Relaxed structures from a DFT study of the 180° domain wall on (11-20) in wurtzite Al0.667Ga0.333N

They can include metastable forms and reference structures, such as a clean host or a free molecule. Learned potentials proposed many of the starting structures, and made any amorphous part.

The alloy with the wall at one place (Al80Ga40N120), relaxed in r2SCAN+rVV10:
240
Lattice="10.096 0 0.0003 0 10.8306 0.0001 0.0004 2.7069 23.5343" pbc="T T T"
N 2.783 2.983 0.827
N 7.914 2.983 0.838
Al 9.841 3.005 0.839
Al 7.308 4.745 0.821
N 0.328 4.773 0.826
Al 2.242 4.758 0.823
N 5.397 4.815 0.835
N 2.852 8.438 0.784
Al 4.763 8.407 0.826
N 7.902 8.397 0.823
Ga 9.868 8.424 0.836
N 0.341 10.245 0.831
Al 2.255 10.198 0.81
N 5.362 10.155 0.82
Ga 7.335 10.199 0.84
Ga 4.777 3.016 0.86
N 2.885 5.662 2.33
N 7.933 5.666 2.328
N 2.809 0.28 2.358
N 7.941 0.296 2.418
Al 9.836 0.292 2.375
N 0.332 2.085 2.376
Al 2.226 2.071 2.363
N 5.431 2.085 2.41
Al 7.323 2.075 2.372
Al 4.766 5.688 2.358
Al 9.816 5.67 2.357
N 0.333 7.443 2.385
Ga 2.265 7.498 2.363
N 5.316 7.49 2.372
Ga 7.266 7.481 2.371
Ga 4.758 11.103 2.375
N 2.874 2.921 3.927
N 7.93 2.93 3.943
Al 4.776 2.965 3.944
Al 9.824 2.967 3.939
N 0.273 4.774 3.931
Ga 2.232 4.759 3.923
N 5.351 4.755 3.887
Ga 7.302 4.768 3.935
N 2.89 8.448 3.943
Al 4.783 8.408 3.937
Ga 9.805 8.408 3.941
N 0.354 10.247 3.941
Al 2.252 10.221 3.934
N 7.862 8.42 3.965
N 5.404 10.189 3.968
Al 7.3 10.217 3.95
N 0.35 2.085 5.494
Al 2.257 2.078 5.5
N 5.393 2.084 5.5
Al 7.304 2.074 5.5
N 2.834 5.651 5.528
Ga 4.775 5.672 5.494
N 7.914 5.706 5.533
Al 9.811 5.665 5.502
N 0.308 7.447 5.503
Ga 2.243 7.493 5.502
N 5.404 7.5 5.463
Al 7.294 7.491 5.499
N 2.887 11.13 5.465
Al 4.787 11.12 5.488
N 7.915 11.116 5.495
Al 9.817 11.127 5.488
N 7.923 2.972 7.046
N 7.862 8.425 7.027
N 5.416 10.242 7.025
N 2.865 2.976 7.063
Al 4.778 2.972 7.056
Al 9.828 2.973 7.051
N 5.428 4.738 7.063
N 0.325 4.773 7.063
Al 2.228 4.764 7.068
Al 7.321 4.769 7.064
N 2.834 8.389 7.108
Ga 4.778 8.41 7.059
Ga 9.807 8.398 7.076
N 0.29 10.249 7.051
Ga 2.238 10.224 7.061
Al 7.312 10.226 7.051
N 0.356 2.061 8.584
Al 2.254 2.083 8.624
N 5.403 2.129 8.625
Al 7.303 2.082 8.599
N 7.921 5.647 8.624
N 2.82 5.698 8.59
Ga 4.767 5.672 8.628
Al 9.821 5.684 8.617
Al 2.238 7.492 8.644
Ga 7.3 7.489 8.623
Ga 4.781 11.118 8.628
N 7.908 11.116 8.613
Al 9.817 11.112 8.624
N 0.341 7.471 8.664
N 5.361 7.509 8.668
N 2.835 11.126 8.672
N 7.885 3.006 10.132
N 2.875 2.943 10.193
Al 4.772 2.99 10.188
Ga 9.821 2.98 10.185
N 0.305 4.821 10.188
Ga 2.239 4.779 10.204
N 5.395 4.768 10.239
Al 7.291 4.784 10.188
N 2.849 8.403 10.194
Al 4.745 8.396 10.206
N 7.963 8.438 10.182
Al 9.847 8.4 10.202
N 5.429 10.146 10.186
N 0.343 10.196 10.166
Al 2.235 10.194 10.202
Al 7.318 10.2 10.164
Al 2.266 2.046 11.739
N 5.356 2.083 11.707
Ga 7.332 2.06 11.708
Al 4.769 5.716 11.733
N 7.912 5.662 11.722
Al 9.828 5.724 11.723
N 0.342 7.482 11.729
Al 2.265 7.476 11.73
N 5.313 7.49 11.733
Ga 7.304 7.469 11.706
N 2.799 11.091 11.748
Ga 4.791 11.104 11.729
N 7.95 11.099 11.667
Al 9.858 11.115 11.705
N 0.352 2.046 11.755
N 2.857 5.718 11.764
N 9.926 4.758 13.337
N 9.971 10.173 13.331
Al 0.434 3.004 13.377
N 2.36 2.995 13.381
Ga 5.457 3.011 13.402
N 7.439 3.002 13.399
Al 2.956 4.762 13.387
N 4.865 4.817 13.378
Al 8.011 4.76 13.375
Al 0.455 8.415 13.363
N 2.366 8.398 13.377
Al 5.444 8.404 13.379
N 7.341 8.406 13.393
Al 2.946 10.169 13.387
N 4.855 10.163 13.426
Ga 7.987 10.189 13.376
Al 2.955 2.085 14.918
Al 8.012 2.096 14.925
N 9.907 2.125 14.921
N 7.382 5.633 14.916
Ga 0.457 5.672 14.915
N 2.398 5.685 14.925
Al 5.482 5.68 14.91
Al 2.974 7.483 14.901
N 4.862 7.457 14.888
Ga 8.012 7.468 14.92
N 9.945 7.505 14.877
Ga 0.46 11.124 14.899
N 2.401 11.116 14.913
Al 5.463 11.113 14.916
N 7.358 11.163 14.912
N 4.846 2.059 14.958
N 4.86 4.749 16.435
N 2.403 8.42 16.441
Al 0.433 2.978 16.494
N 2.338 2.975 16.477
Al 5.481 2.97 16.485
N 7.391 2.975 16.491
Al 2.96 4.765 16.478
Al 8.008 4.765 16.477
N 9.906 4.761 16.516
Ga 0.456 8.4 16.488
Ga 5.481 8.406 16.472
N 7.426 8.377 16.526
Al 2.971 10.22 16.476
N 4.869 10.25 16.486
Ga 8.004 10.221 16.488
N 9.942 10.236 16.504
Al 2.953 2.088 18.037
N 4.862 2.085 18.037
Al 8.003 2.084 18.047
N 2.336 5.63 18.035
Al 0.439 5.67 18.048
Ga 5.491 5.657 18.03
N 7.44 5.699 18.012
Al 0.437 11.123 18.046
N 2.331 11.133 18.002
Al 5.484 11.129 18.032
N 9.914 2.084 18.052
Ga 2.946 7.477 18.05
N 4.879 7.48 18.052
Al 8.034 7.484 18.059
N 9.931 7.458 18.078
N 7.379 11.135 18.081
N 7.375 2.946 19.606
Al 0.444 2.979 19.603
N 2.342 2.968 19.602
Al 5.472 2.971 19.589
N 4.838 4.742 19.606
Al 2.935 4.771 19.612
Ga 8.033 4.774 19.612
N 9.987 4.781 19.621
Al 0.418 8.389 19.616
N 2.308 8.375 19.648
Ga 5.515 8.397 19.618
N 7.472 8.393 19.618
Ga 2.957 10.203 19.594
N 4.896 10.221 19.561
Al 8.019 10.206 19.591
N 9.918 10.184 19.561
N 7.436 11.131 21.129
N 4.831 12.925 21.123
Al 0.449 5.694 21.183
N 2.344 5.692 21.169
Ga 5.485 5.697 21.171
N 7.432 5.712 21.206
Al 2.944 7.485 21.189
N 4.831 7.516 21.206
Al 8.039 7.489 21.179
N 9.93 7.484 21.181
Ga 0.447 11.114 21.161
N 2.387 11.131 21.202
Ga 5.488 11.111 21.174
Al 2.946 12.923 21.171
Al 8.018 12.919 21.165
N 9.909 12.954 21.17
Al 0.425 3.023 22.705
N 2.341 3.001 22.698
Ga 5.455 3.007 22.689
N 7.44 3.021 22.68
Al 2.918 4.771 22.711
N 4.818 4.785 22.715
Al 8.027 4.778 22.721
N 9.943 4.793 22.721
N 7.386 8.349 22.697
Al 0.443 8.393 22.71
N 2.356 8.4 22.72
Al 5.475 8.412 22.716
N 9.964 10.146 22.709
Al 2.952 10.168 22.708
N 4.873 10.165 22.738
Ga 7.991 10.154 22.686

The alloy with the wall at one place (Al80Ga40N120), relaxed in r2SCAN+rVV10:
240
Lattice="10.096 0 0.0001 0 10.8306 0.0003 -0.0001 2.7075 23.5338" pbc="T T T"
N 2.8 2.984 0.81
Ga 4.786 3.007 0.831
Al 9.827 3.004 0.836
N 0.333 4.755 0.784
Al 2.243 4.758 0.828
N 5.379 4.816 0.823
Al 7.292 4.76 0.825
N 2.842 8.403 0.815
Al 4.749 8.404 0.815
N 7.955 8.396 0.849
Al 9.856 8.411 0.821
N 0.353 10.168 0.794
Al 2.265 10.177 0.819
Ga 7.308 10.175 0.839
N 7.905 3.011 0.864
N 5.324 10.166 0.855
N 0.369 7.497 2.336
Al 2.252 7.48 2.343
N 5.325 7.461 2.323
N 2.845 0.287 2.35
Al 4.742 0.283 2.355
N 7.901 0.329 2.369
Ga 9.836 0.291 2.352
N 0.354 2.131 2.377
Al 2.244 2.083 2.358
N 5.395 2.05 2.394
Al 7.291 2.098 2.377
N 7.877 5.638 2.366
N 2.846 5.676 2.368
Al 4.747 5.674 2.354
Ga 9.816 5.676 2.362
Ga 7.265 7.468 2.372
N 2.864 2.973 3.92
Al 4.769 2.969 3.927
N 7.909 2.976 3.941
Al 9.819 2.976 3.944
Al 2.241 4.763 3.92
N 5.39 4.75 3.875
Al 7.292 4.765 3.929
N 2.801 8.413 3.895
Ga 4.748 8.402 3.923
Ga 9.819 8.402 3.931
Al 2.253 10.22 3.917
Ga 7.275 10.219 3.942
N 5.329 10.25 3.921
N 0.345 4.758 3.968
N 7.874 8.384 3.963
N 0.363 10.233 3.962
N 0.343 2.079 5.495
Al 2.25 2.087 5.484
N 5.383 2.089 5.486
Al 7.296 2.083 5.494
N 2.813 5.632 5.489
Ga 4.759 5.664 5.471
N 7.914 5.694 5.452
Al 9.814 5.664 5.499
N 0.272 7.459 5.535
Ga 2.213 7.477 5.49
N 5.419 7.479 5.485
Al 7.311 7.482 5.509
N 2.873 11.133 5.453
Al 4.767 11.129 5.483
N 7.92 11.135 5.524
Al 9.815 11.121 5.488
N 7.934 2.939 7.045
Al 4.756 2.969 7.038
Al 9.83 2.979 7.046
N 0.282 10.174 7.008
Ga 2.226 10.208 7.037
N 5.406 10.229 7.006
Al 7.302 10.2 7.041
N 2.85 2.973 7.054
N 5.36 4.744 7.057
N 0.318 4.779 7.063
Al 2.225 4.766 7.059
Ga 7.306 4.778 7.059
N 2.836 8.368 7.091
Ga 4.777 8.399 7.058
N 7.889 8.395 7.066
Al 9.792 8.385 7.067
N 0.349 2.117 8.612
Al 2.236 2.091 8.624
N 5.414 2.099 8.574
Al 7.302 2.088 8.606
N 2.792 5.685 8.621
Ga 4.745 5.698 8.625
N 7.934 5.719 8.646
Al 9.826 5.692 8.623
N 0.324 7.487 8.616
Al 2.215 7.482 8.633
Al 7.306 7.491 8.629
N 2.815 11.134 8.639
Ga 4.759 11.11 8.614
N 7.864 11.126 8.586
Ga 9.808 11.113 8.612
N 5.417 7.512 8.664
Ga 4.787 3.003 10.148
N 7.925 3.021 10.104
Al 9.837 3.024 10.141
N 2.835 8.388 10.148
N 0.348 10.139 10.139
Al 2.259 10.162 10.144
Ga 7.301 10.159 10.145
N 2.796 3.001 10.165
N 0.315 4.793 10.165
Al 2.226 4.767 10.165
N 5.428 4.783 10.163
Al 7.333 4.781 10.159
Al 4.75 8.414 10.161
N 7.926 8.361 10.162
Al 9.835 8.392 10.157
N 5.316 10.172 10.198
N 4.836 2.031 11.82
Al 2.928 2.066 11.803
Ga 7.985 2.084 11.805
N 9.967 2.123 11.793
Al 0.416 5.707 11.817
N 2.341 5.693 11.809
Ga 5.471 5.728 11.842
N 7.466 5.685 11.814
Al 2.931 7.459 11.796
N 4.843 7.526 11.812
Al 8.021 7.456 11.809
N 9.934 7.475 11.809
Ga 0.421 11.129 11.803
N 2.398 11.122 11.753
Al 5.45 11.116 11.817
N 7.353 11.13 11.814
Al 0.44 2.997 13.349
N 2.339 2.978 13.345
Al 2.929 4.774 13.341
Al 0.439 8.376 13.338
N 2.318 8.379 13.308
Al 5.483 8.396 13.336
N 7.367 8.363 13.31
Ga 2.98 10.197 13.334
N 9.927 10.153 13.347
Ga 5.473 2.982 13.36
N 7.416 3.012 13.391
N 4.818 4.799 13.392
Al 8.028 4.787 13.355
N 9.924 4.786 13.354
N 4.929 10.194 13.367
Ga 7.993 10.196 13.359
Al 2.953 2.099 14.912
Al 8.001 2.091 14.932
N 9.896 2.128 14.909
N 2.323 5.629 14.914
N 7.378 5.636 14.916
Al 0.429 5.674 14.918
Al 5.476 5.673 14.925
Ga 2.952 7.468 14.906
N 4.906 7.463 14.87
Ga 8.018 7.473 14.913
N 9.974 7.48 14.908
Ga 0.429 11.114 14.92
N 2.365 11.146 14.911
Al 5.489 11.115 14.917
N 4.851 2.061 14.959
N 7.388 11.134 14.957
N 2.314 3.007 16.439
N 4.898 10.206 16.445
Al 0.416 3.003 16.469
Al 5.486 2.997 16.466
N 7.39 2.991 16.482
Al 2.947 4.784 16.479
N 4.86 4.785 16.478
Al 7.997 4.782 16.481
N 9.902 4.797 16.475
Al 0.422 8.375 16.482
N 2.315 8.364 16.505
Ga 5.495 8.375 16.473
N 7.442 8.408 16.517
Ga 2.962 10.191 16.482
Al 8.006 10.206 16.479
N 9.894 10.155 16.481
Ga 2.947 2.102 18.04
N 4.889 2.116 18.005
Al 8.01 2.1 18.032
N 9.909 2.127 18.032
Al 0.426 5.682 18.034
N 2.333 5.674 18.04
Al 5.473 5.677 18.032
N 7.383 5.687 18.03
N 4.826 7.445 18.038
Al 2.932 7.474 18.047
Al 8.024 7.472 18.045
N 9.925 7.48 18.048
Ga 0.428 11.11 18.049
Ga 5.492 11.111 18.046
N 7.442 11.134 18.014
N 2.367 11.093 18.082
Al 0.415 2.988 19.604
N 2.315 3.009 19.641
Ga 5.493 2.994 19.609
N 7.449 2.986 19.604
Al 2.948 4.786 19.597
N 4.853 4.831 19.599
Al 7.999 4.792 19.586
N 9.894 4.774 19.568
Al 0.431 8.386 19.603
N 2.331 8.405 19.575
Ga 5.485 8.383 19.602
N 7.433 8.352 19.599
Al 2.944 10.193 19.623
N 4.842 10.209 19.636
Ga 8.021 10.199 19.605
N 9.961 10.183 19.657
N 7.379 5.707 21.123
N 4.809 12.856 21.145
Ga 0.43 5.688 21.172
N 2.366 5.654 21.164
Al 5.481 5.694 21.159
Ga 2.964 7.491 21.179
N 4.901 7.474 21.214
Al 8.01 7.484 21.172
N 9.904 7.528 21.173
Al 0.454 11.109 21.187
N 2.344 11.105 21.173
Al 5.459 11.098 21.179
N 7.349 11.149 21.163
Al 2.926 12.903 21.168
Al 8.025 12.905 21.157
N 9.924 12.899 21.165
Al 0.437 2.987 22.701
N 2.356 2.982 22.706
Ga 5.422 2.982 22.691
N 7.398 2.957 22.67
Al 2.931 4.755 22.707
N 4.842 4.791 22.663
Ga 7.975 4.764 22.702
Al 0.434 8.424 22.703
N 2.346 8.428 22.744
Al 5.473 8.43 22.712
N 7.389 8.364 22.702
Al 2.94 10.186 22.705
N 4.867 10.189 22.706
Ga 7.995 10.172 22.691
N 9.982 10.197 22.716
N 9.955 4.749 22.757

The alloy with the wall at one place (Al80Ga40N120), relaxed in r2SCAN+rVV10:
240
Lattice="10.096 0 0 0 10.8306 0 0.0001 2.7081 23.5337" pbc="T T T"
N 2.8 2.983 0.809
Ga 4.787 3.006 0.829
Al 9.828 3.003 0.835
N 0.333 4.754 0.783
Al 2.244 4.758 0.828
N 5.379 4.816 0.822
Al 7.292 4.759 0.824
N 2.842 8.402 0.815
Al 4.75 8.404 0.813
N 7.956 8.395 0.848
Al 9.856 8.411 0.82
N 0.354 10.167 0.794
Al 2.265 10.176 0.819
Ga 7.308 10.174 0.839
N 7.906 3.01 0.864
N 5.324 10.165 0.853
N 0.369 7.497 2.336
Al 2.252 7.479 2.343
N 5.326 7.46 2.32
N 2.845 0.287 2.35
Al 4.743 0.282 2.353
N 7.901 0.328 2.369
Ga 9.836 0.29 2.352
N 5.396 2.049 2.392
N 0.354 2.131 2.376
Al 2.244 2.082 2.357
Al 7.292 2.097 2.377
N 7.877 5.638 2.365
N 2.846 5.676 2.367
Al 4.747 5.673 2.353
Ga 9.816 5.675 2.361
Ga 7.266 7.468 2.371
N 2.864 2.973 3.92
Al 4.769 2.968 3.925
N 7.909 2.975 3.94
Al 9.82 2.976 3.944
N 5.39 4.749 3.873
Al 2.241 4.763 3.92
Al 7.292 4.765 3.928
N 2.802 8.412 3.896
Ga 4.748 8.4 3.92
Ga 9.82 8.402 3.932
Al 2.255 10.22 3.919
N 5.33 10.248 3.919
Ga 7.276 10.219 3.942
N 0.345 4.758 3.967
N 7.875 8.384 3.963
N 0.364 10.233 3.962
N 0.343 2.08 5.495
Al 2.249 2.086 5.482
N 5.384 2.088 5.483
Al 7.297 2.082 5.492
N 2.812 5.63 5.49
Ga 4.758 5.664 5.465
N 7.913 5.694 5.45
Al 9.812 5.666 5.496
N 0.271 7.461 5.538
Ga 2.211 7.475 5.489
N 5.42 7.477 5.48
Al 7.311 7.481 5.507
N 2.874 11.132 5.455
Al 4.768 11.129 5.478
N 7.922 11.132 5.525
Al 9.817 11.122 5.485
N 7.94 2.944 7.043
Al 4.75 2.968 7.037
N 0.292 10.171 7.005
Ga 2.231 10.207 7.048
N 5.412 10.218 6.996
Al 7.303 10.196 7.047
N 2.852 2.977 7.052
Al 9.828 2.984 7.051
N 5.366 4.735 7.051
N 0.319 4.777 7.059
Al 2.218 4.765 7.065
Ga 7.307 4.774 7.062
N 2.839 8.372 7.091
Ga 4.77 8.398 7.053
N 7.894 8.397 7.068
Al 9.789 8.388 7.076
N 5.399 2.093 8.545
N 0.346 2.119 8.591
Al 2.259 2.072 8.599
Al 7.306 2.068 8.574
N 2.765 5.687 8.604
Ga 4.758 5.711 8.583
N 7.927 5.72 8.624
Al 9.843 5.711 8.594
N 0.309 7.488 8.602
Al 2.221 7.463 8.604
N 5.4 7.494 8.623
Al 7.308 7.468 8.6
N 2.816 11.131 8.632
Ga 4.804 11.12 8.586
N 7.854 11.128 8.569
Ga 9.837 11.141 8.573
Al 0.439 3.024 10.242
N 2.352 2.999 10.244
Ga 5.454 3.006 10.249
N 7.439 3.022 10.192
Al 8.029 4.775 10.248
N 9.947 4.789 10.247
N 2.342 8.395 10.241
Al 2.95 10.159 10.238
Ga 7.96 10.165 10.246
N 9.933 10.152 10.23
Al 2.907 4.772 10.257
N 4.809 4.784 10.272
N 7.383 8.349 10.261
Al 0.423 8.398 10.252
Al 5.472 8.404 10.264
N 4.864 10.156 10.274
N 2.392 11.124 11.742
N 4.832 2.034 11.788
Al 2.944 2.088 11.773
Ga 8.022 2.094 11.775
N 9.963 2.12 11.783
Al 0.43 5.692 11.789
N 2.328 5.694 11.795
Ga 5.491 5.705 11.805
N 7.447 5.676 11.794
Al 2.945 7.482 11.767
N 4.836 7.53 11.79
Al 8.022 7.474 11.779
N 9.915 7.484 11.786
Ga 0.458 11.107 11.772
Al 5.457 11.094 11.784
N 7.338 11.124 11.785
N 2.345 2.975 13.342
Al 2.93 4.778 13.347
Al 0.433 8.375 13.343
N 2.321 8.374 13.308
Al 5.479 8.391 13.342
N 7.37 8.357 13.313
Ga 2.98 10.198 13.344
N 9.932 10.158 13.343
Al 0.439 2.995 13.357
Ga 5.474 2.976 13.361
N 7.423 3.002 13.385
N 4.825 4.801 13.389
Al 8.023 4.783 13.36
N 9.926 4.791 13.351
N 4.934 10.196 13.362
Ga 7.99 10.198 13.357
Al 2.953 2.1 14.909
Al 8.002 2.09 14.929
N 9.897 2.127 14.912
N 2.322 5.629 14.916
N 7.378 5.635 14.916
Al 0.428 5.673 14.916
Al 5.475 5.67 14.922
Ga 2.95 7.468 14.906
N 4.904 7.461 14.871
Ga 8.017 7.473 14.912
N 9.973 7.479 14.909
Ga 0.427 11.112 14.917
N 2.365 11.147 14.913
Al 5.491 11.113 14.914
N 4.852 2.058 14.956
N 7.389 11.132 14.955
N 2.315 3.006 16.438
N 4.899 10.205 16.444
Al 0.418 3.003 16.471
Al 5.487 2.996 16.464
N 7.391 2.989 16.481
Al 2.948 4.783 16.479
N 4.861 4.784 16.477
Al 7.997 4.78 16.481
N 9.903 4.796 16.475
Al 0.422 8.375 16.483
N 2.315 8.364 16.506
Ga 5.495 8.374 16.474
N 7.442 8.406 16.518
Ga 2.963 10.19 16.483
Al 8.007 10.204 16.479
N 9.895 10.154 16.481
Ga 2.947 2.102 18.04
N 4.89 2.115 18.003
Al 8.011 2.099 18.031
N 9.91 2.126 18.032
Al 0.426 5.681 18.033
N 2.333 5.674 18.04
Al 5.473 5.676 18.031
N 7.384 5.686 18.03
N 4.827 7.444 18.037
Al 2.932 7.473 18.047
Al 8.024 7.471 18.045
N 9.925 7.479 18.048
Ga 0.428 11.109 18.049
Ga 5.493 11.11 18.045
N 7.443 11.133 18.012
N 2.368 11.093 18.082
Al 0.415 2.988 19.603
N 2.315 3.008 19.64
Ga 5.493 2.993 19.608
N 7.45 2.985 19.603
Al 2.949 4.786 19.597
N 4.853 4.83 19.599
Al 8 4.791 19.585
N 9.894 4.773 19.568
Al 0.432 8.385 19.603
N 2.331 8.405 19.576
Ga 5.486 8.382 19.602
N 7.434 8.351 19.599
Al 2.945 10.193 19.622
N 4.843 10.209 19.635
Ga 8.022 10.199 19.604
N 9.962 10.182 19.657
N 7.379 5.706 21.122
N 4.809 12.855 21.144
Ga 0.43 5.688 21.172
N 2.366 5.653 21.163
Al 5.481 5.694 21.158
Ga 2.965 7.49 21.179
N 4.901 7.473 21.213
Al 8.011 7.483 21.172
N 9.904 7.527 21.173
Al 0.455 11.109 21.187
N 2.344 11.104 21.173
Al 5.459 11.098 21.178
N 7.349 11.149 21.162
Al 2.927 12.902 21.167
Al 8.026 12.904 21.156
N 9.925 12.899 21.164
Al 0.438 2.986 22.701
N 2.357 2.982 22.706
Ga 5.423 2.982 22.689
N 7.399 2.957 22.669
Al 2.932 4.754 22.707
N 4.843 4.79 22.661
Ga 7.976 4.764 22.702
Al 0.435 8.423 22.703
N 2.346 8.428 22.744
Al 5.474 8.429 22.711
N 7.389 8.364 22.701
Al 2.94 10.185 22.704
N 4.867 10.188 22.705
Ga 7.995 10.171 22.691
N 9.982 10.197 22.716
N 9.956 4.748 22.757

The alloy with the wall at one place (Al80Ga40N120), relaxed in r2SCAN+rVV10:
240
Lattice="10.096 0 0 0 10.8306 0 0.0001 2.7081 23.5337" pbc="T T T"
N 2.808 2.984 0.815
Ga 4.795 3.007 0.835
Al 9.836 3.004 0.841
N 0.341 4.755 0.789
Al 2.252 4.759 0.833
N 5.387 4.816 0.827
Al 7.3 4.76 0.83
N 2.851 8.403 0.82
Al 4.758 8.405 0.819
Al 9.864 8.412 0.826
N 0.362 10.168 0.8
Al 2.273 10.177 0.825
Ga 7.316 10.175 0.844
N 7.914 3.011 0.869
N 7.963 8.396 0.854
N 5.332 10.166 0.859
N 0.378 7.497 2.341
Al 2.261 7.48 2.348
N 5.335 7.461 2.327
N 2.854 0.287 2.355
Al 4.751 0.283 2.359
N 7.91 0.329 2.374
Ga 9.845 0.291 2.358
N 0.363 2.131 2.381
Al 2.253 2.083 2.362
N 5.404 2.05 2.398
Al 7.3 2.098 2.382
N 7.886 5.638 2.371
N 2.855 5.677 2.372
Al 4.755 5.674 2.359
Ga 9.825 5.676 2.367
Ga 7.274 7.468 2.376
N 2.873 2.974 3.925
Al 4.778 2.97 3.932
N 7.918 2.975 3.946
Al 9.828 2.976 3.949
Al 2.25 4.763 3.924
N 5.399 4.751 3.88
Al 7.301 4.765 3.934
N 2.811 8.413 3.9
Ga 4.757 8.402 3.926
Ga 9.828 8.402 3.937
Al 2.263 10.22 3.922
Ga 7.284 10.219 3.947
N 5.338 10.25 3.925
N 0.354 4.758 3.973
N 7.883 8.385 3.967
N 0.372 10.233 3.968
N 0.353 2.079 5.5
Al 2.259 2.087 5.487
N 5.393 2.089 5.49
Al 7.305 2.083 5.498
N 2.822 5.633 5.494
Ga 4.768 5.665 5.474
N 7.923 5.694 5.456
Al 9.823 5.664 5.503
N 0.282 7.459 5.54
Ga 2.223 7.477 5.495
N 5.429 7.479 5.488
Al 7.32 7.482 5.513
N 2.883 11.133 5.458
Al 4.777 11.129 5.486
N 7.93 11.134 5.529
Al 9.825 11.122 5.493
N 7.944 2.94 7.05
Al 4.767 2.968 7.044
N 0.292 10.173 7.014
Ga 2.236 10.21 7.044
N 5.417 10.229 7.008
Al 7.313 10.201 7.048
N 2.86 2.975 7.056
Al 9.839 2.978 7.053
N 5.369 4.743 7.06
N 0.328 4.778 7.066
Al 2.235 4.768 7.065
Ga 7.316 4.778 7.064
N 2.847 8.371 7.096
Ga 4.788 8.398 7.063
N 7.901 8.395 7.07
Al 9.803 8.384 7.074
N 0.353 2.119 8.619
Al 2.245 2.093 8.617
N 5.419 2.107 8.582
Al 7.313 2.088 8.607
N 2.798 5.683 8.627
Ga 4.759 5.694 8.626
Al 9.837 5.69 8.622
N 0.331 7.491 8.623
Al 2.229 7.486 8.634
Al 7.32 7.492 8.629
N 2.824 11.131 8.646
Ga 4.774 11.112 8.611
N 7.87 11.12 8.594
Ga 9.82 11.107 8.616
N 7.938 5.711 8.652
N 5.424 7.515 8.665
N 7.945 3.012 10.132
N 2.812 3.001 10.178
Ga 4.76 2.987 10.181
Al 9.837 3 10.178
N 0.326 4.794 10.188
Al 2.218 4.786 10.195
N 5.447 4.786 10.195
Al 7.334 4.794 10.192
N 2.862 8.384 10.181
Al 4.758 8.393 10.194
N 7.942 8.351 10.19
Al 9.83 8.375 10.192
N 0.383 10.14 10.168
Al 2.268 10.186 10.184
N 5.341 10.174 10.214
Ga 7.283 10.174 10.182
N 5.363 2.036 11.73
N 0.348 2.117 11.717
Al 2.261 2.071 11.721
Ga 7.338 2.076 11.705
N 2.794 5.685 11.732
Ga 4.787 5.724 11.73
N 7.911 5.693 11.738
Al 9.834 5.707 11.727
N 0.326 7.472 11.724
Al 2.243 7.458 11.702
N 5.391 7.527 11.718
Al 7.312 7.456 11.715
N 2.865 11.14 11.684
Al 4.776 11.115 11.729
N 7.919 11.108 11.72
Ga 9.883 11.122 11.71
N 2.345 8.378 13.337
Al 0.429 3.013 13.378
N 2.354 2.984 13.374
Ga 5.454 3.003 13.4
N 7.437 3.01 13.403
Al 2.924 4.756 13.377
N 4.829 4.796 13.424
Al 8.017 4.769 13.381
N 9.935 4.782 13.374
Al 0.439 8.388 13.373
Al 5.487 8.423 13.369
N 7.39 8.371 13.356
N 9.96 10.144 13.38
Ga 2.94 10.183 13.377
N 4.935 10.2 13.37
Ga 7.986 10.174 13.403
Al 2.959 2.101 14.916
Al 8.009 2.091 14.927
N 9.899 2.123 14.916
N 2.324 5.635 14.922
N 7.382 5.64 14.921
Al 0.437 5.673 14.916
Al 5.488 5.68 14.924
Ga 2.965 7.464 14.911
N 4.91 7.464 14.872
Ga 8.033 7.469 14.92
N 9.98 7.473 14.917
Ga 0.435 11.117 14.926
Al 5.493 11.117 14.907
N 2.366 11.154 14.928
N 4.851 2.057 14.968
N 7.387 11.139 14.964
N 2.32 3.008 16.446
N 4.906 10.208 16.444
Al 0.423 3.004 16.476
Al 5.494 2.999 16.473
N 7.397 2.99 16.484
Al 2.955 4.785 16.485
N 4.868 4.788 16.481
Al 8.004 4.781 16.486
N 9.909 4.798 16.479
Al 0.429 8.376 16.49
N 2.322 8.364 16.511
Ga 5.504 8.377 16.479
N 7.45 8.407 16.525
Ga 2.971 10.189 16.494
Al 8.013 10.206 16.488
N 9.9 10.154 16.49
Ga 2.954 2.103 18.046
N 4.896 2.116 18.009
Al 8.017 2.1 18.035
N 9.916 2.126 18.037
Al 0.432 5.681 18.038
N 2.34 5.675 18.045
Al 5.48 5.678 18.036
N 7.391 5.687 18.034
N 4.834 7.446 18.041
Ga 5.499 11.112 18.048
N 7.449 11.135 18.019
Al 2.938 7.474 18.052
Al 8.031 7.473 18.051
N 9.932 7.48 18.054
Ga 0.435 11.109 18.056
N 2.374 11.094 18.089
Al 0.422 2.988 19.609
N 2.322 3.009 19.647
Ga 5.5 2.994 19.614
N 7.457 2.986 19.608
Al 2.956 4.787 19.602
N 4.86 4.831 19.604
Al 8.007 4.792 19.591
N 9.901 4.774 19.573
Al 0.439 8.386 19.609
N 2.338 8.405 19.581
Ga 5.492 8.383 19.607
N 7.441 8.352 19.606
Al 2.952 10.194 19.629
N 4.85 10.21 19.639
Ga 8.028 10.2 19.61
N 9.968 10.182 19.663
N 7.386 5.707 21.128
N 4.817 12.857 21.149
Ga 0.437 5.688 21.177
N 2.374 5.654 21.169
Al 5.489 5.695 21.164
Ga 2.972 7.491 21.185
N 4.909 7.474 21.218
Al 8.018 7.484 21.178
N 9.912 7.528 21.179
Al 0.462 11.11 21.193
N 2.352 11.105 21.179
Al 5.467 11.098 21.183
N 7.356 11.149 21.168
Al 2.934 12.903 21.173
Al 8.033 12.905 21.161
N 9.932 12.899 21.17
Al 0.445 2.987 22.706
N 2.364 2.983 22.711
Ga 5.43 2.982 22.695
N 7.406 2.958 22.674
Al 2.94 4.755 22.712
N 4.85 4.791 22.667
Ga 7.983 4.764 22.707
Al 0.442 8.424 22.709
N 2.354 8.429 22.749
Al 5.481 8.43 22.716
N 7.397 8.364 22.707
Al 2.948 10.186 22.71
N 4.875 10.189 22.71
Ga 8.003 10.172 22.696
N 9.99 10.197 22.721
N 9.963 4.748 22.762
